Relaxed surfaces of Ti3NC2 (Immm)

Miller indices refer to the conventional cell with roughly a = 3.0 Å, b = 9.1 Å, c = 4.3 Å. A slab's termination, or an adsorbate's site, needn't be the most stable one. Unless it was free, the lattice is the bulk crystal's, which may come from another functional.

A (010) slab (4 C, 2 N and 6 Ti atoms), relaxed in RPBE with the first 6 atoms held:
12
Lattice="3.0606 0 0 0 4.3261 0 0 0 22.3554" pbc="T T F"
C 0 0 6.093
Ti 0 2.163 6.198
Ti 1.53 0 7.558
C 1.53 2.163 7.558
N 0 0 9.159
Ti 0 2.163 9.159
Ti 1.53 0 10.632
C 1.53 2.163 10.644
C 0 0 12.243
Ti 0 2.163 12.251
Ti 1.53 0 13.564
N 1.53 2.163 13.67

A (010) slab (4 C, 2 N and 6 Ti atoms), relaxed in RPBE with the first 6 atoms held:
12
Lattice="3.0606 0 0 0 4.3261 0 0 0 22.3554" pbc="T T F"
N 1.53 2.163 6.134
Ti 1.53 0 6.24
C 0 0 7.569
Ti 0 2.163 7.564
Ti 1.53 0 9.156
C 1.53 2.163 9.159
Ti 0 2.163 10.622
N 0 0 10.658
Ti 1.53 0 12.261
C 1.53 2.163 12.256
Ti 0 2.163 13.606
C 0 0 13.714

A (010) slab with H added as an adsorbate (8 C, 1 H, 4 N and 12 Ti atoms), relaxed in RPBE with the first 12 atoms held:
25
Lattice="3.0606 4.3261 0 -3.0606 4.3261 0 0 0 22.3554" pbc="T T F"
N -1.53 2.163 6.134
N 1.53 2.163 6.134
Ti -1.53 4.326 6.24
Ti 1.53 4.326 6.24
C 0 0 7.569
Ti 0 2.163 7.564
C 0 4.326 7.569
Ti 0 6.489 7.564
C -1.53 2.163 9.159
C 1.53 2.163 9.159
Ti -1.53 4.326 9.156
Ti 1.53 4.326 9.156
Ti 0 2.16 10.623
Ti 0 6.492 10.623
N 0.001 0 10.68
N 0 4.326 10.659
C -1.529 2.164 12.239
C 1.531 2.164 12.239
Ti -1.522 4.327 12.229
Ti 1.523 4.327 12.227
Ti 0.001 2.23 13.577
Ti 0.001 6.424 13.577
C 0.002 4.328 13.716
C -3.058 4.327 13.799
H -0.004 0.008 14.915

A (010) slab with H added as an adsorbate (8 C, 1 H, 4 N and 12 Ti atoms), relaxed in RPBE with the first 12 atoms held:
25
Lattice="3.0606 4.3261 0 -3.0606 4.3261 0 0 0 22.3554" pbc="T T F"
C 0 0 6.093
C 0 4.326 6.093
Ti 0 2.163 6.198
Ti 0 6.489 6.198
C -1.53 2.163 7.558
C 1.53 2.163 7.558
Ti -1.53 4.326 7.558
Ti 1.53 4.326 7.558
N 0 0 9.159
Ti 0 2.163 9.159
N 0 4.326 9.159
Ti 0 6.489 9.159
Ti -1.53 4.321 10.642
Ti 1.531 4.323 10.641
C -1.531 6.486 10.642
C 1.531 6.485 10.64
C 0 8.642 12.224
Ti 0.003 2.189 12.255
C 0 4.319 12.253
Ti -0.002 6.44 12.265
N -1.534 2.233 13.626
N 1.532 2.234 13.626
Ti -1.61 4.234 13.627
Ti 1.61 4.241 13.627
H 0.001 0.043 14.864

A (010) slab with Cl added as an adsorbate (8 C, 1 Cl, 4 N and 12 Ti atoms), relaxed in RPBE with the first 12 atoms held:
25
Lattice="3.0606 4.3261 0 -3.0606 4.3261 0 0 0 22.3554" pbc="T T F"
C 0 0 6.093
C 0 4.326 6.093
Ti 0 2.163 6.198
Ti 0 6.489 6.198
C -1.53 2.163 7.558
C 1.53 2.163 7.558
Ti -1.53 4.326 7.558
Ti 1.53 4.326 7.558
N 0 0 9.159
Ti 0 2.163 9.159
N 0 4.326 9.159
Ti 0 6.489 9.159
Ti -1.53 4.323 10.641
Ti 1.53 4.323 10.641
C -1.53 6.486 10.629
C 1.53 6.486 10.629
C 0 8.643 12.245
Ti 0 2.182 12.25
C 0 4.318 12.261
Ti 0 6.448 12.263
N -1.531 2.236 13.586
N 1.531 2.236 13.586
Ti -1.588 4.226 13.64
Ti 1.588 4.226 13.64
Cl 0 0.059 15.617

A (010) slab with Cl added as an adsorbate (8 C, 1 Cl, 4 N and 12 Ti atoms), relaxed in RPBE with the first 12 atoms held:
25
Lattice="3.0606 4.3261 0 -3.0606 4.3261 0 0 0 22.3554" pbc="T T F"
N -1.53 2.163 6.134
N 1.53 2.163 6.134
Ti -1.53 4.326 6.24
Ti 1.53 4.326 6.24
C 0 0 7.569
Ti 0 2.163 7.564
C 0 4.326 7.569
Ti 0 6.489 7.564
C -1.53 2.163 9.159
C 1.53 2.163 9.159
Ti -1.53 4.326 9.156
Ti 1.53 4.326 9.156
N 0 0 10.63
Ti -0.002 2.162 10.632
N 0 4.326 10.63
Ti 0.002 6.488 10.632
Ti 1.53 4.291 12.263
Ti -1.53 4.356 12.257
C -1.53 6.488 12.265
C 1.53 6.488 12.256
C 0.001 0.016 13.626
C -0.001 4.342 13.626
Ti -0.059 2.147 13.676
Ti 0.059 6.473 13.676
Cl -1.53 2.192 15.646

A (010) slab with Cl added as an adsorbate (8 C, 1 Cl, 4 N and 12 Ti atoms), relaxed in RPBE with the first 12 atoms held:
25
Lattice="3.0606 4.3261 0 -3.0606 4.3261 0 0 0 22.3554" pbc="T T F"
C 0 0 6.093
C 0 4.326 6.093
Ti 0 2.163 6.198
Ti 0 6.489 6.198
C -1.53 2.163 7.558
C 1.53 2.163 7.558
Ti -1.53 4.326 7.558
Ti 1.53 4.326 7.558
N 0 0 9.159
Ti 0 2.163 9.159
N 0 4.326 9.159
Ti 0 6.489 9.159
C -1.53 2.164 10.624
Ti -1.53 4.314 10.649
Ti 1.53 4.334 10.616
C -1.53 6.484 10.634
Ti 0.036 2.154 12.257
C 0 4.319 12.259
Ti -0.036 6.48 12.257
C 0 8.645 12.259
N 1.53 2.32 13.58
Ti 1.53 4.305 13.581
N 1.53 6.484 13.584
Ti -1.53 4.144 13.694
Cl -1.53 4.429 15.95
